Relaxed structures from a DFT study of these cases:
- a 2-atom Mg cluster on bare α-Al2O3(0001)
- a single Mg adatom on bare α-Al2O3(0001)
- a 3-atom Mg cluster on bare α-Al2O3(0001)
- a 4-atom Mg cluster on bare α-Al2O3(0001)
- a 5-atom Mg cluster on bare α-Al2O3(0001)
- a 6-atom Mg cluster on bare α-Al2O3(0001)

They can include metastable forms and reference structures, such as a clean host or a free molecule. Learned potentials proposed many of the starting structures, and made any amorphous part.

A slab (Al56Mg2O84), relaxed in r2SCAN+rVV10 with the first 35 atoms held:
142
Lattice="12.5758 0 0 -6.2879 10.891 0 0 0 25.3" pbc="T T F"
Al 0.001 0 2
Al 8.085 1.556 2
Al 3.594 3.112 2
Al -0.897 4.668 2
Al 7.187 6.224 2
Al 2.696 7.78 2
Al -1.796 9.336 2
O 11.002 0.59 2.137
O 1.299 1.069 2.137
O 3.871 1.453 2.137
O 6.511 2.146 2.137
O 9.383 2.625 2.137
O -0.621 3.009 2.137
O 2.019 3.702 2.137
O 4.892 4.181 2.137
O 7.464 4.565 2.137
O -2.472 5.258 2.137
O 0.401 5.737 2.137
O 2.972 6.121 2.137
O 5.612 6.814 2.137
O -4.091 7.293 2.137
O -1.519 7.677 2.137
O 1.121 8.369 2.137
O 3.994 8.848 2.137
O 6.565 9.233 2.137
O -3.37 9.925 2.137
O -0.498 10.404 2.137
O 2.074 10.789 2.137
Al 5.39 1.038 3.002
Al 0.899 2.593 3.002
Al 8.984 4.149 3.002
Al 4.492 5.705 3.002
Al 0.001 7.261 3.002
Al -4.49 8.817 3.002
Al 3.594 10.373 3.002
Al 2.699 0.52 3.283
Al 10.784 2.081 3.282
Al 6.287 3.635 3.285
Al 1.796 5.178 3.277
Al -2.694 6.742 3.285
Al 5.398 8.293 3.278
Al 0.888 9.858 3.272
O 4.282 0.062 4.269
O 6.814 0.56 4.288
O 9.587 0.932 4.284
O -0.229 1.6 4.299
O 2.291 2.117 4.273
O 5.109 2.487 4.275
O 7.87 3.187 4.276
O 10.384 3.674 4.284
O 0.602 4.035 4.275
O 3.38 4.737 4.277
O 5.894 5.244 4.285
O 8.696 5.606 4.288
O -1.115 6.281 4.286
O 1.389 6.772 4.258
O 4.204 7.18 4.284
O 6.973 7.845 4.281
O -3.091 8.339 4.275
O -0.285 8.708 4.27
O 2.492 9.391 4.275
O 4.998 9.902 4.29
O -4.774 10.266 4.278
Al 2.664 7.744 5.112
Al 8.082 1.599 5.181
Al 3.592 3.112 5.175
Al -0.894 4.66 5.19
Al 7.189 6.234 5.192
Al -1.8 9.335 5.162
Al -6.255 10.876 5.2
Al 3.604 10.377 5.487
Al 5.383 1.054 5.608
Al 0.895 2.591 5.591
Al 8.987 4.171 5.598
Al 4.509 5.699 5.62
Al -0.028 7.242 5.604
Al -4.48 8.813 5.595
O 3.86 1.671 6.443
O 4.721 4.063 6.449
O 2.971 6.368 6.431
O 1.313 8.263 6.42
O -0.674 10.292 6.421
O 8.431 0.047 6.519
O 1.094 0.967 6.486
O 6.718 2.012 6.479
O 9.193 2.541 6.475
O -0.612 3.216 6.493
O 2.187 3.593 6.468
O 7.471 4.778 6.49
O -2.286 5.158 6.494
O 0.235 5.631 6.468
O 5.784 6.729 6.491
O 8.304 7.206 6.497
O -1.515 7.902 6.469
O 6.587 9.441 6.484
O -3.189 9.819 6.47
O 11.096 0.435 6.552
O 3.808 8.849 6.574
Al 0.855 9.837 7.312
Al 2.735 0.529 7.484
Al 10.769 2.111 7.525
Al 6.267 3.631 7.505
Al 1.818 5.178 7.464
Al -2.666 6.76 7.502
Al 5.419 8.281 7.542
Al 2.677 7.76 7.655
Al -1.787 9.351 7.746
Al 8.058 1.576 7.792
Al 3.626 3.112 7.754
Al -0.876 4.712 7.779
Al 7.177 6.213 7.777
Al -6.255 10.883 7.811
Al 3.63 10.381 8.115
O 6.928 0.405 8.621
O 9.588 1.118 8.591
O -0.386 1.54 8.626
O 2.484 2.014 8.618
O 5.13 2.655 8.609
O -2.01 3.593 8.644
O 0.644 4.274 8.639
O 3.23 4.666 8.56
O 6.039 5.124 8.622
O 8.717 5.822 8.637
O -1.246 6.241 8.634
O 1.573 6.711 8.63
O -2.889 8.245 8.641
O -0.231 8.902 8.593
O 2.301 9.314 8.632
O 5.164 9.77 8.612
O -4.732 10.471 8.642
O -2.141 10.888 8.572
O 7.685 3.092 8.652
O 4.129 7.325 8.677
O 6.797 7.74 8.664
Al 0.913 2.61 8.777
Al 8.984 4.165 8.807
Al -4.472 8.81 8.805
Al 5.36 1.053 9.215
Al 4.506 5.659 9.178
Al 0.001 7.264 9.232
Mg 0.878 9.846 10.037
Mg 2.626 7.32 10.334

A slab (Al56Mg2O84), relaxed in r2SCAN+rVV10 with the first 35 atoms held:
142
Lattice="12.5758 0 0 -6.2879 10.891 0 0 0 25.3" pbc="T T F"
Al 0.001 0 2
Al 8.085 1.556 2
Al 3.594 3.112 2
Al -0.897 4.668 2
Al 7.187 6.224 2
Al 2.696 7.78 2
Al -1.796 9.336 2
O 11.002 0.59 2.137
O 1.299 1.069 2.137
O 3.871 1.453 2.137
O 6.511 2.146 2.137
O 9.383 2.625 2.137
O -0.621 3.009 2.137
O 2.019 3.702 2.137
O 4.892 4.181 2.137
O 7.464 4.565 2.137
O -2.472 5.258 2.137
O 0.401 5.737 2.137
O 2.972 6.121 2.137
O 5.612 6.814 2.137
O -4.091 7.293 2.137
O -1.519 7.677 2.137
O 1.121 8.369 2.137
O 3.994 8.848 2.137
O 6.565 9.233 2.137
O -3.37 9.925 2.137
O -0.498 10.404 2.137
O 2.074 10.789 2.137
Al 5.39 1.038 3.002
Al 0.899 2.593 3.002
Al 8.984 4.149 3.002
Al 4.492 5.705 3.002
Al 0.001 7.261 3.002
Al -4.49 8.817 3.002
Al 3.594 10.373 3.002
Al 2.699 0.52 3.283
Al 10.783 2.083 3.283
Al 6.289 3.627 3.281
Al 1.788 5.181 3.287
Al -2.69 6.742 3.287
Al 5.398 8.296 3.271
Al 0.891 9.857 3.284
O 4.292 0.065 4.277
O 6.808 0.565 4.297
O 9.583 0.934 4.284
O -0.238 1.602 4.288
O 2.291 2.109 4.272
O 5.1 2.505 4.293
O 7.864 3.183 4.274
O 10.377 3.674 4.276
O 0.603 4.041 4.277
O 3.384 4.736 4.283
O 5.892 5.24 4.273
O 8.702 5.601 4.27
O -1.103 6.283 4.288
O 1.419 6.771 4.303
O 4.188 7.167 4.296
O 6.962 7.833 4.28
O -3.084 8.337 4.285
O -0.276 8.708 4.286
O 2.481 9.398 4.281
O 4.991 9.902 4.274
O -4.767 10.256 4.257
Al -6.25 10.877 5.146
Al 8.082 1.596 5.197
Al 3.561 3.098 5.192
Al -0.904 4.657 5.196
Al 7.214 6.214 5.169
Al 2.673 7.792 5.2
Al -1.784 9.339 5.188
Al 4.491 5.696 5.502
Al 3.583 10.387 5.49
Al 5.392 1.04 5.598
Al 0.877 2.593 5.639
Al 8.992 4.158 5.601
Al -0.008 7.239 5.609
Al -4.459 8.812 5.61
O 1.086 0.926 6.425
O 2.2 3.597 6.441
O 6.571 9.457 6.42
O 8.432 0.059 6.543
O 3.882 1.674 6.465
O 6.697 2.034 6.484
O 9.184 2.537 6.474
O -0.653 3.223 6.458
O 4.707 4.167 6.529
O 7.469 4.783 6.463
O -2.304 5.157 6.489
O 0.225 5.627 6.506
O 5.735 6.696 6.479
O 8.277 7.178 6.461
O -1.516 7.884 6.484
O 1.314 8.223 6.484
O 3.812 8.803 6.492
O -3.183 9.832 6.461
O -0.675 10.307 6.488
O 11.075 0.407 6.565
O 3.088 6.311 6.604
Al 5.436 8.327 7.308
Al 2.671 0.523 7.473
Al 10.789 2.113 7.541
Al 6.288 3.644 7.508
Al -2.707 6.752 7.499
Al 0.871 9.841 7.525
Al 1.743 5.101 7.573
Al 0.034 0.025 7.747
Al 8.075 1.593 7.806
Al 3.525 3.079 7.8
Al -0.888 4.642 7.795
Al 7.205 6.233 7.761
Al 2.668 7.774 7.836
Al -1.843 9.33 7.775
Al 3.577 10.433 8.132
Al 4.445 5.679 8.182
O 2.379 1.984 8.546
O 6.941 0.459 8.623
O 9.6 1.162 8.612
O -0.364 1.546 8.55
O 5.094 2.691 8.606
O 3.175 4.623 8.62
O 6.036 5.158 8.573
O -1.313 6.184 8.639
O 6.788 7.806 8.563
O -2.976 8.235 8.61
O -0.301 8.906 8.637
O 2.324 9.331 8.594
O 5.14 9.759 8.595
O -2.218 10.863 8.638
O 7.67 3.113 8.652
O -2.042 3.578 8.656
O 0.599 4.164 8.654
O 8.691 5.822 8.653
O 1.55 6.661 8.665
O 4.266 7.366 8.663
O -4.776 10.434 8.652
Al 5.367 1.04 8.809
Al -0.026 7.249 8.836
Al 8.972 4.17 8.852
Al 0.882 2.55 9.327
Al -4.474 8.793 9.276
Mg 5.469 8.346 9.988
Mg 1.16 0.283 10.755

A slab (Al56Mg2O84), relaxed in r2SCAN+rVV10 with the first 35 atoms held:
142
Lattice="12.5758 0 0 -6.2879 10.891 0 0 0 25.3" pbc="T T F"
Al 0.001 0 2
Al 8.085 1.556 2
Al 3.594 3.112 2
Al -0.897 4.668 2
Al 7.187 6.224 2
Al 2.696 7.78 2
Al -1.796 9.336 2
O 11.002 0.59 2.137
O 1.299 1.069 2.137
O 3.871 1.453 2.137
O 6.511 2.146 2.137
O 9.383 2.625 2.137
O -0.621 3.009 2.137
O 2.019 3.702 2.137
O 4.892 4.181 2.137
O 7.464 4.565 2.137
O -2.472 5.258 2.137
O 0.401 5.737 2.137
O 2.972 6.121 2.137
O 5.612 6.814 2.137
O -4.091 7.293 2.137
O -1.519 7.677 2.137
O 1.121 8.369 2.137
O 3.994 8.848 2.137
O 6.565 9.233 2.137
O -3.37 9.925 2.137
O -0.498 10.404 2.137
O 2.074 10.789 2.137
Al 5.39 1.038 3.002
Al 0.899 2.593 3.002
Al 8.984 4.149 3.002
Al 4.492 5.705 3.002
Al 0.001 7.261 3.002
Al -4.49 8.817 3.002
Al 3.594 10.373 3.002
Al 2.693 0.525 3.273
Al 10.78 2.079 3.285
Al 6.292 3.637 3.285
Al 1.797 5.189 3.287
Al -2.695 6.734 3.286
Al 5.384 8.293 3.288
Al 0.907 9.848 3.286
O 4.281 0.042 4.29
O 6.796 0.56 4.292
O 9.61 0.926 4.281
O -0.217 1.629 4.267
O 2.312 2.111 4.276
O 5.101 2.479 4.266
O 7.859 3.158 4.302
O 10.37 3.68 4.278
O 0.607 4.05 4.279
O 3.376 4.738 4.263
O 5.891 5.221 4.273
O 8.682 5.611 4.296
O -1.118 6.298 4.283
O 1.394 6.796 4.28
O 4.206 7.158 4.28
O 6.978 7.839 4.284
O -3.09 8.341 4.279
O -0.285 8.735 4.299
O 2.491 9.394 4.284
O 5.02 9.887 4.302
O -4.783 10.261 4.279
Al -0.002 0.037 5.169
Al 8.122 1.536 5.198
Al 3.593 3.145 5.155
Al -0.911 4.676 5.183
Al 7.155 6.206 5.203
Al 2.701 7.772 5.194
Al -1.798 9.309 5.192
Al 5.402 1.045 5.493
Al -4.5 8.799 5.502
Al 0.886 2.625 5.609
Al 8.972 4.152 5.608
Al 4.486 5.71 5.635
Al 0.016 7.261 5.602
Al 3.614 10.348 5.608
O 1.103 0.955 6.408
O 2.22 3.586 6.441
O 4.696 4.062 6.442
O 8.393 0.097 6.474
O 11.211 0.457 6.479
O 3.924 1.617 6.459
O 9.186 2.517 6.487
O -0.639 3.228 6.451
O 7.462 4.78 6.492
O -2.306 5.159 6.482
O 0.213 5.64 6.479
O 2.953 6.325 6.461
O 5.805 6.702 6.452
O 8.31 7.275 6.539
O -1.492 7.92 6.479
O 1.299 8.265 6.497
O 3.829 8.735 6.494
O -3.231 9.799 6.484
O 6.611 1.986 6.552
O 6.691 9.394 6.603
O -0.708 10.404 6.588
Al 2.658 0.554 7.288
Al 10.819 2.082 7.5
Al 6.243 3.669 7.547
Al 1.805 5.164 7.482
Al -2.691 6.73 7.518
Al 0.961 9.831 7.535
Al 5.362 8.229 7.558
Al 3.586 3.152 7.734
Al -0.001 0.036 7.799
Al 8.124 1.549 7.803
Al -0.878 4.648 7.765
Al 7.122 6.19 7.825
Al 2.729 7.72 7.79
Al -1.789 9.319 7.826
Al 5.452 1.025 8.146
Al -4.539 8.785 8.165
O 2.414 1.981 8.495
O 4.088 0.023 8.642
O 6.994 0.426 8.609
O 9.646 1.12 8.636
O -0.343 1.571 8.605
O 5.076 2.646 8.581
O 7.686 3.082 8.627
O -2.024 3.562 8.629
O 0.64 4.209 8.597
O 3.197 4.628 8.647
O 5.985 5.114 8.634
O 8.693 5.795 8.624
O -1.291 6.184 8.631
O 1.569 6.643 8.638
O 4.222 7.282 8.628
O 6.776 7.734 8.633
O -2.955 8.245 8.594
O 2.335 9.267 8.65
O 5.186 9.786 8.642
O -4.705 10.481 8.624
O -0.265 8.904 8.652
Al 8.979 4.148 8.824
Al 0.008 7.245 8.815
Al 3.613 10.352 8.853
Al 0.895 2.617 9.255
Al 4.495 5.707 9.362
Mg 2.704 0.649 9.964
Mg 2.831 4.253 10.791

A slab (Al56Mg2O84), relaxed in r2SCAN+rVV10 with the first 35 atoms held:
142
Lattice="12.5758 0 0 -6.2879 10.891 0 0 0 25.3" pbc="T T F"
Al 0.001 0 2
Al 8.085 1.556 2
Al 3.594 3.112 2
Al -0.897 4.668 2
Al 7.187 6.224 2
Al 2.696 7.78 2
Al -1.796 9.336 2
O 11.002 0.59 2.137
O 1.299 1.069 2.137
O 3.871 1.453 2.137
O 6.511 2.146 2.137
O 9.383 2.625 2.137
O -0.621 3.009 2.137
O 2.019 3.702 2.137
O 4.892 4.181 2.137
O 7.464 4.565 2.137
O -2.472 5.258 2.137
O 0.401 5.737 2.137
O 2.972 6.121 2.137
O 5.612 6.814 2.137
O -4.091 7.293 2.137
O -1.519 7.677 2.137
O 1.121 8.369 2.137
O 3.994 8.848 2.137
O 6.565 9.233 2.137
O -3.37 9.925 2.137
O -0.498 10.404 2.137
O 2.074 10.789 2.137
Al 5.39 1.038 3.002
Al 0.899 2.593 3.002
Al 8.984 4.149 3.002
Al 4.492 5.705 3.002
Al 0.001 7.261 3.002
Al -4.49 8.817 3.002
Al 3.594 10.373 3.002
Al 2.698 0.527 3.277
Al 10.785 2.082 3.283
Al 6.285 3.629 3.283
Al 1.794 5.183 3.287
Al -2.69 6.735 3.28
Al 5.388 8.295 3.283
Al 0.898 9.858 3.272
O 4.269 0.058 4.263
O 6.811 0.568 4.278
O 9.595 0.934 4.277
O -0.225 1.605 4.291
O 2.294 2.116 4.276
O 5.099 2.488 4.283
O 7.87 3.196 4.275
O 10.381 3.684 4.277
O 0.606 4.034 4.273
O 3.378 4.735 4.288
O 5.881 5.228 4.278
O 8.685 5.63 4.307
O -1.114 6.284 4.276
O 1.401 6.778 4.275
O 4.204 7.177 4.301
O 6.983 7.831 4.295
O -3.093 8.342 4.265
O -0.275 8.709 4.251
O 2.502 9.392 4.277
O 5.013 9.895 4.3
O -4.781 10.263 4.279
Al -1.772 9.325 5.105
Al 0.023 0.01 5.218
Al 8.09 1.596 5.179
Al 3.579 3.11 5.195
Al -0.893 4.663 5.189
Al 7.144 6.201 5.191
Al 2.673 7.762 5.186
Al -4.479 8.822 5.51
Al 3.607 10.376 5.499
Al 5.387 1.069 5.61
Al 0.896 2.601 5.603
Al 8.992 4.174 5.604
Al 4.48 5.698 5.61
Al 0.001 7.231 5.62
O 0.225 5.606 6.446
O -1.519 7.902 6.427
O 1.315 8.273 6.431
O -0.676 10.295 6.379
O 8.423 0.066 6.49
O 11.135 0.436 6.525
O 1.099 0.971 6.482
O 3.858 1.655 6.457
O 6.721 2.033 6.462
O 9.198 2.542 6.464
O -0.621 3.211 6.482
O 2.194 3.588 6.491
O 4.714 4.076 6.489
O 7.482 4.813 6.496
O -2.294 5.165 6.488
O 2.982 6.358 6.484
O 5.791 6.702 6.482
O 6.643 9.405 6.519
O -3.22 9.795 6.487
O -4.227 7.341 6.628
O 3.796 8.86 6.596
Al 0.866 9.851 7.327
Al 2.729 0.529 7.51
Al 10.777 2.105 7.512
Al 6.269 3.591 7.525
Al 1.778 5.199 7.512
Al -2.606 6.744 7.545
Al 5.395 8.269 7.572
Al -1.737 9.349 7.61
Al 0.042 -0.001 7.845
Al 8.064 1.57 7.782
Al 3.624 3.081 7.785
Al -0.872 4.706 7.78
Al 7.182 6.197 7.817
Al 2.623 7.753 7.817
Al -4.474 8.761 8.179
Al 3.624 10.356 8.157
O -0.253 8.902 8.549
O 6.929 0.419 8.578
O 9.601 1.112 8.568
O -0.383 1.538 8.639
O 2.485 1.986 8.649
O 5.134 2.606 8.615
O 7.702 3.096 8.642
O -2.005 3.581 8.637
O 0.629 4.243 8.641
O 3.195 4.62 8.631
O -1.233 6.237 8.61
O 1.49 6.677 8.612
O 4.177 7.341 8.645
O 6.797 7.734 8.635
O 5.171 9.779 8.613
O -4.702 10.425 8.591
O -2.118 10.825 8.588
O 6.048 5.094 8.654
O 8.734 5.821 8.651
O -2.847 8.324 8.687
O 2.268 9.35 8.655
Al 0.918 2.596 8.82
Al 9.002 4.162 8.833
Al 4.477 5.691 8.853
Al 5.388 1.028 9.359
Al -0.005 7.236 9.399
Mg 0.88 9.867 10.049
Mg -1.863 9.393 10.213

A slab (Al56Mg2O84), relaxed in r2SCAN+rVV10 with the first 35 atoms held:
142
Lattice="12.5758 0 0 -6.2879 10.891 0 0 0 25.3" pbc="T T F"
Al 0.001 0 2
Al 8.085 1.556 2
Al 3.594 3.112 2
Al -0.897 4.668 2
Al 7.187 6.224 2
Al 2.696 7.78 2
Al -1.796 9.336 2
O 11.002 0.59 2.137
O 1.299 1.069 2.137
O 3.871 1.453 2.137
O 6.511 2.146 2.137
O 9.383 2.625 2.137
O -0.621 3.009 2.137
O 2.019 3.702 2.137
O 4.892 4.181 2.137
O 7.464 4.565 2.137
O -2.472 5.258 2.137
O 0.401 5.737 2.137
O 2.972 6.121 2.137
O 5.612 6.814 2.137
O -4.091 7.293 2.137
O -1.519 7.677 2.137
O 1.121 8.369 2.137
O 3.994 8.848 2.137
O 6.565 9.233 2.137
O -3.37 9.925 2.137
O -0.498 10.404 2.137
O 2.074 10.789 2.137
Al 5.39 1.038 3.002
Al 0.899 2.593 3.002
Al 8.984 4.149 3.002
Al 4.492 5.705 3.002
Al 0.001 7.261 3.002
Al -4.49 8.817 3.002
Al 3.594 10.373 3.002
Al 2.696 0.525 3.283
Al 10.778 2.076 3.285
Al 6.288 3.628 3.286
Al 1.798 5.188 3.285
Al -2.691 6.735 3.277
Al 5.384 8.299 3.284
Al 0.904 9.853 3.284
O 4.259 0.05 4.3
O 6.785 0.558 4.285
O 9.597 0.926 4.278
O -0.215 1.623 4.279
O 2.301 2.116 4.282
O 5.094 2.483 4.286
O 7.865 3.174 4.283
O 10.382 3.673 4.272
O 0.614 4.044 4.276
O 3.377 4.728 4.285
O 5.886 5.222 4.276
O 8.687 5.614 4.285
O -1.111 6.292 4.27
O 1.407 6.784 4.28
O 4.207 7.156 4.281
O 6.974 7.838 4.281
O -3.091 8.354 4.281
O -0.276 8.716 4.272
O 2.493 9.398 4.275
O 5.016 9.893 4.297
O -4.783 10.27 4.291
Al -0.001 0.031 5.196
Al 8.088 1.548 5.181
Al 3.588 3.112 5.186
Al -0.893 4.671 5.16
Al 7.16 6.204 5.176
Al 2.7 7.785 5.181
Al -1.763 9.323 5.169
Al -4.499 8.82 5.496
Al 5.384 1.042 5.596
Al 0.896 2.606 5.593
Al 8.977 4.134 5.606
Al 4.479 5.701 5.594
Al 0.028 7.257 5.61
Al 3.597 10.368 5.595
O -2.286 5.159 6.421
O -1.522 7.902 6.43
O 8.371 0.096 6.482
O 11.189 0.468 6.487
O 1.107 0.988 6.479
O 3.87 1.654 6.494
O 6.679 2.035 6.485
O 9.196 2.507 6.45
O -0.617 3.222 6.473
O 2.187 3.596 6.49
O 4.708 4.086 6.49
O 7.474 4.801 6.477
O 0.204 5.631 6.463
O 2.977 6.328 6.484
O 5.784 6.691 6.473
O 8.313 7.249 6.495
O 1.316 8.273 6.452
O 3.82 8.752 6.486
O 6.643 9.399 6.541
O -0.712 10.301 6.479
O -3.284 9.747 6.589
Al -2.657 6.725 7.302
Al 2.681 0.55 7.532
Al 10.759 2.108 7.482
Al 6.308 3.633 7.498
Al 1.77 5.211 7.491
Al 5.374 8.277 7.514
Al 0.899 9.835 7.486
Al -0.916 4.683 7.747
Al -0.014 0.036 7.805
Al 8.09 1.575 7.763
Al 3.593 3.13 7.768
Al 7.189 6.2 7.779
Al 2.666 7.774 7.767
Al -1.763 9.313 7.791
Al -4.507 8.863 8.154
O 6.965 0.447 8.618
O 9.605 1.147 8.629
O -0.416 1.562 8.639
O 2.467 2.034 8.648
O 5.113 2.7 8.633
O 7.713 3.107 8.614
O -2.063 3.596 8.577
O 0.594 4.277 8.639
O 3.181 4.647 8.636
O 6.067 5.116 8.649
O 8.758 5.784 8.611
O -1.303 6.254 8.583
O 1.532 6.684 8.608
O 4.199 7.358 8.638
O 6.822 7.75 8.582
O -2.949 8.186 8.634
O -0.26 8.87 8.6
O 2.292 9.302 8.636
O 5.157 9.787 8.625
O -4.773 10.495 8.617
O -2.185 10.851 8.632
Al 5.394 1.041 8.778
Al 0.889 2.621 8.793
Al 4.487 5.703 8.794
Al 3.584 10.377 8.776
Al 8.985 4.117 9.188
Al 0.024 7.269 9.206
Mg -2.687 6.725 10.01
Mg 0.27 7.032 12.089

A slab (Al56Mg2O84, net moment 2 μB), relaxed in r2SCAN+rVV10 with the first 35 atoms held:
142
Lattice="12.5758 0 0 -6.2879 10.891 0 0 0 25.3" pbc="T T F"
Al 0.001 0 2
Al 8.085 1.556 2
Al 3.594 3.112 2
Al -0.897 4.668 2
Al 7.187 6.224 2
Al 2.696 7.78 2
Al -1.796 9.336 2
O 11.002 0.59 2.137
O 1.299 1.069 2.137
O 3.871 1.453 2.137
O 6.511 2.146 2.137
O 9.383 2.625 2.137
O -0.621 3.009 2.137
O 2.019 3.702 2.137
O 4.892 4.181 2.137
O 7.464 4.565 2.137
O -2.472 5.258 2.137
O 0.401 5.737 2.137
O 2.972 6.121 2.137
O 5.612 6.814 2.137
O -4.091 7.293 2.137
O -1.519 7.677 2.137
O 1.121 8.369 2.137
O 3.994 8.848 2.137
O 6.565 9.233 2.137
O -3.37 9.925 2.137
O -0.498 10.404 2.137
O 2.074 10.789 2.137
Al 5.39 1.038 3.002
Al 0.899 2.593 3.002
Al 8.984 4.149 3.002
Al 4.492 5.705 3.002
Al 0.001 7.261 3.002
Al -4.49 8.817 3.002
Al 3.594 10.373 3.002
Al 2.699 0.52 3.286
Al 10.784 2.081 3.286
Al 6.287 3.635 3.288
Al 1.796 5.178 3.28
Al -2.694 6.742 3.288
Al 5.398 8.293 3.281
Al 0.888 9.858 3.275
O 4.281 0.063 4.271
O 6.814 0.559 4.291
O 9.588 0.932 4.286
O -0.229 1.601 4.301
O 2.292 2.116 4.275
O 5.11 2.487 4.277
O 7.869 3.188 4.277
O 10.384 3.673 4.285
O 0.604 4.035 4.276
O 3.379 4.737 4.28
O 5.893 5.242 4.287
O 8.696 5.606 4.289
O -1.116 6.282 4.287
O 1.389 6.771 4.259
O 4.205 7.18 4.286
O 6.973 7.846 4.283
O -3.091 8.339 4.277
O -0.284 8.708 4.272
O 2.492 9.391 4.277
O 4.998 9.901 4.292
O -4.773 10.267 4.28
Al 2.664 7.744 5.113
Al 8.082 1.599 5.181
Al 3.592 3.112 5.177
Al -0.894 4.66 5.189
Al 7.188 6.235 5.191
Al -1.799 9.335 5.163
Al -6.255 10.876 5.2
Al 3.604 10.376 5.489
Al 5.383 1.053 5.611
Al 0.895 2.591 5.594
Al 8.986 4.17 5.6
Al 4.508 5.699 5.622
Al -0.029 7.241 5.607
Al -4.48 8.814 5.598
O 3.861 1.671 6.446
O 2.972 6.367 6.435
O 1.312 8.262 6.421
O -0.675 10.292 6.425
O 8.43 0.047 6.522
O 1.096 0.967 6.487
O 6.718 2.012 6.482
O 9.193 2.54 6.475
O -0.613 3.215 6.493
O 2.189 3.594 6.47
O 4.719 4.064 6.453
O 7.469 4.779 6.491
O -2.286 5.159 6.492
O 0.234 5.63 6.468
O 5.784 6.728 6.493
O 8.304 7.205 6.497
O -1.515 7.903 6.471
O 6.587 9.441 6.485
O -3.188 9.82 6.473
O 11.097 0.435 6.553
O 3.808 8.847 6.574
Al 0.854 9.835 7.317
Al 2.736 0.529 7.486
Al 10.769 2.111 7.525
Al 6.267 3.631 7.507
Al 1.817 5.18 7.466
Al -2.666 6.76 7.502
Al 5.419 8.281 7.543
Al 2.676 7.761 7.656
Al 8.058 1.576 7.793
Al 3.625 3.112 7.757
Al -0.876 4.711 7.778
Al 7.178 6.213 7.777
Al -1.785 9.351 7.75
Al -6.255 10.883 7.812
Al 3.63 10.382 8.118
O 6.929 0.405 8.622
O 9.588 1.119 8.592
O -0.386 1.539 8.626
O 2.483 2.013 8.62
O 5.129 2.656 8.611
O -2.01 3.592 8.644
O 0.643 4.273 8.639
O 3.23 4.666 8.563
O 6.041 5.125 8.623
O 8.716 5.821 8.638
O -1.248 6.24 8.627
O 1.575 6.713 8.634
O -2.89 8.245 8.642
O -0.23 8.902 8.602
O 2.301 9.315 8.631
O 5.164 9.771 8.613
O -4.733 10.47 8.644
O -2.14 10.889 8.575
O 7.686 3.093 8.653
O 4.128 7.327 8.68
O 6.796 7.739 8.665
Al 0.912 2.61 8.777
Al 8.985 4.165 8.809
Al -4.473 8.809 8.806
Al 5.362 1.055 9.215
Al 4.507 5.66 9.173
Al -0.003 7.259 9.242
Mg 0.882 9.852 10.042
Mg 2.629 7.326 10.335
